Relaxed surfaces of SrGeOSe2 (P212121)

Miller indices refer to the conventional cell with roughly a = 4.6 Å, b = 8.3 Å, c = 12.5 Å. A slab's termination, or an adsorbate's site, needn't be the most stable one. Unless it was free, the lattice is the bulk crystal's, which may come from another functional.

A (001) slab (4 Ge, 4 O, 8 Se and 4 Sr atoms), relaxed in r2SCAN+rVV10:
20
Lattice="4.613 0 0 0 8.3213 0 0 0 27.4324" pbc="T T F"
Se 2.434 2.449 7.726
Sr 4.367 4.604 8.873
Ge 3.278 1.41 9.596
Se 4.169 7.608 9.92
O 4.472 2.639 10.175
O 2.19 1.442 11.043
Se 1.984 4.842 11.05
Ge 1.062 2.76 11.485
Sr 1.923 7.701 12.319
Se 0.345 1.99 13.53
Se 4.268 6.151 13.902
Sr 2.69 3.54 15.113
Ge 3.551 6.921 15.947
Se 2.629 0.681 16.382
O 2.423 5.603 16.39
O 0.141 6.8 17.257
Se 0.444 3.448 17.512
Ge 1.335 5.57 17.836
Sr 0.246 0.444 18.56
Se 2.179 6.609 19.706

A (102) slab (12 Ge, 12 O, 24 Se and 12 Sr atoms), relaxed in r2SCAN+rVV10:
60
Lattice="8.3213 0 0 0 15.5627 0 0 0 25.822" pbc="T T F"
O 6.951 0.499 7.628
Se 1.917 3.763 7.608
Se 3.572 0.231 8.083
Sr 0.572 1.106 8.657
Sr 3.672 12.634 8.683
Ge 5.781 15.508 8.734
O 5.821 13.678 8.871
O 1.416 6.847 9.11
Se 4.896 6.81 9.106
Ge 2.915 7.802 9.079
Se 6.096 10.553 9.274
Se 0.801 13.507 9.298
Ge 1.237 5.023 9.358
Se 2.069 9.892 9.357
Sr 4.356 3.191 9.667
Ge 7.026 12.625 9.686
Sr 7.819 8.141 10.29
Se 7.471 4.975 10.356
O 2.595 4.737 10.527
Se 6.394 0.953 10.794
Se 2.233 1.23 11.375
O 6.861 13.091 11.425
Se 3.464 13.061 11.73
Sr 3.547 9.893 12.24
Ge 2.764 5.14 12.255
Sr 0.467 14.325 12.387
Ge 5.568 12.768 12.613
Se 4.799 4.262 12.816
Se 1.921 7.242 12.796
O 5.617 10.989 12.836
O 1.456 4.151 12.986
Se 6.081 7.898 13.026
Se 0.639 10.878 13.006
Ge 1.407 2.372 13.209
Sr 4.627 0.815 13.435
Sr 7.707 5.247 13.582
Ge 6.925 10 13.567
Se 7.625 2.078 14.092
O 2.701 2.049 14.397
Se 6.394 13.91 14.447
Se 2.233 14.187 15.028
O 6.756 10.403 15.295
Sr 3.659 6.999 15.532
Se 3.311 10.165 15.466
Ge 2.865 2.515 16.136
Sr 0.195 11.949 16.155
Se 4.962 1.633 16.523
Se 1.936 4.587 16.548
Se 6.23 5.248 16.465
Ge 5.397 10.117 16.464
Ge 7.076 7.337 16.743
Se 0.735 8.33 16.716
O 5.577 8.293 16.712
O 1.66 1.462 16.95
Sr 7.832 2.506 17.139
Ge 1.62 15.194 17.088
Sr 4.732 14.034 17.165
Se 7.733 14.909 17.739
Se 6.077 11.376 18.214
O 2.79 14.641 18.194

A (103) slab (16 Ge, 16 O, 32 Se and 16 Sr atoms), relaxed in r2SCAN+rVV10 with the first 28 atoms held:
80
Lattice="8.3213 0 0 0 18.6708 0 0 0 28.6158" pbc="T T F"
Se 0.722 12.995 11.863
Ge 5.498 14.9 11.92
Sr 0.543 16.289 12.026
Ge 6.984 12.032 12.189
Ge 2.823 4.007 13.331
Sr 4.704 18.421 13.493
Ge 1.338 1.139 13.6
Se 4.883 3.044 13.656
O 1.494 2.907 13.846
Sr 3.617 8.644 13.893
Se 6.294 15.673 13.945
O 6.828 12.103 13.972
Se 3.439 11.9 14.09
Se 2.027 5.946 14.3
Se 6.188 6.674 14.316
Se 7.599 0.72 14.526
O 2.667 0.517 14.644
Sr 7.778 3.976 14.723
Se 2.134 15.617 14.671
O 5.654 9.713 14.77
Se 0.722 9.576 14.96
Ge 5.498 11.481 15.016
Sr 0.543 12.869 15.123
Ge 6.984 8.613 15.285
Ge 2.823 0.588 16.427
Sr 4.704 15.002 16.59
Ge 1.338 16.39 16.696
Se 4.883 18.295 16.752
O 6.979 0.56 7.715
Se 3.598 0.34 8.095
Sr 3.575 15.856 8.064
Se 5.725 13.554 8.188
Se 1.892 3.671 8.475
O 5.74 16.711 8.492
Ge 5.79 18.516 8.7
Se 0.667 16.205 8.778
Sr 0.597 0.828 8.884
Ge 6.829 15.385 9.031
Sr 4.369 2.753 10.308
Se 4.916 6.315 10.411
Ge 1.245 4.5 10.472
O 1.438 6.343 10.514
Ge 2.929 7.296 10.509
O 6.778 15.519 10.836
Se 6.404 0.388 10.919
Sr 3.69 12.076 10.883
Se 2.083 9.31 11.129
Se 3.384 15.284 11.099
Se 6.135 10.06 11.297
Se 7.493 4.304 11.461
Se 2.182 0.391 11.581
O 2.624 4.011 11.551
O 5.649 13.136 11.718
Sr 7.817 7.462 11.753
Sr 3.657 5.158 16.863
O 1.488 18.154 16.898
Se 6.342 12.229 17.035
O 6.784 8.609 17.065
Se 3.333 8.315 17.155
Se 1.974 2.56 17.319
Se 6.244 3.31 17.487
Se 7.544 16.006 17.517
Sr 7.851 0.543 17.733
Se 2.243 12.232 17.697
O 2.617 15.771 17.78
Ge 7.09 5.324 18.107
O 5.599 6.277 18.102
Ge 5.405 8.12 18.143
Se 0.755 6.305 18.205
Sr 0.209 9.867 18.308
Ge 2.669 15.905 19.585
Sr 4.757 11.792 19.732
Se 4.828 15.086 19.837
Ge 1.63 12.774 19.915
Se 6.052 8.948 20.141
O 1.58 14.58 20.124
Se 1.564 17.736 20.427
Se 7.758 12.28 20.521
Sr 7.736 15.435 20.552
O 2.818 12.06 20.9

A (100) slab (12 Ge, 12 O, 24 Se and 12 Sr atoms), relaxed in r2SCAN+rVV10:
60
Lattice="8.3213 0 0 0 12.5331 0 0 0 31.0163" pbc="T T F"
Se 1.869 3.376 7.805
Ge 1.158 5.223 8.837
Se 7.477 6.018 9.366
O 2.664 5.905 9.512
O 6.972 0.528 9.636
Sr 4.3 3.967 9.889
Se 3.593 0.78 10.058
Sr 0.58 1.619 10.149
Se 2.152 9.25 10.104
Ge 5.775 0.808 10.814
Ge 2.866 7.211 10.784
Se 4.935 6.624 11.619
Sr 7.895 8.147 11.788
Se 6.454 2.823 11.889
O 1.535 6.722 11.912
O 5.749 11.957 12.012
Se 2.205 3.387 12.292
Sr 3.587 10.865 12.353
Se 0.746 12.089 12.524
Ge 1.409 5.402 13.109
Ge 6.953 11.658 13.306
Sr 4.809 4.412 14.063
Se 7.688 5.822 14.07
Se 6.183 9.625 14.07
O 2.751 5.767 14.248
O 6.752 0.49 14.447
Sr 0.429 1.959 14.611
Se 2.052 9.134 14.573
Se 3.371 0.503 14.71
Ge 2.879 7.137 15.399
Ge 5.442 0.87 15.617
Se 4.951 6.769 16.307
Se 6.269 2.867 16.443
Sr 7.892 8.226 16.405
O 1.569 6.757 16.569
O 5.571 12.033 16.769
Se 2.139 3.358 16.946
Se 0.633 12.089 16.946
Sr 3.512 10.679 16.953
Ge 1.369 5.391 17.711
Ge 6.912 11.668 17.908
Se 7.575 5.822 18.492
Sr 4.734 4.599 18.663
Se 6.116 9.653 18.724
O 2.573 5.69 19.005
O 6.786 0.455 19.105
Se 1.867 9.09 19.128
Sr 0.426 1.881 19.228
Se 3.386 0.357 19.397
Ge 5.455 0.945 20.233
Ge 2.546 7.074 20.202
Se 6.169 2.984 20.912
Sr 7.741 7.885 20.867
Se 4.729 7.047 20.958
Sr 4.021 10.233 21.128
O 1.349 6.795 21.38
O 5.658 12.172 21.505
Se 0.844 12.285 21.65
Ge 7.164 11.49 22.18
Se 6.453 9.643 23.211
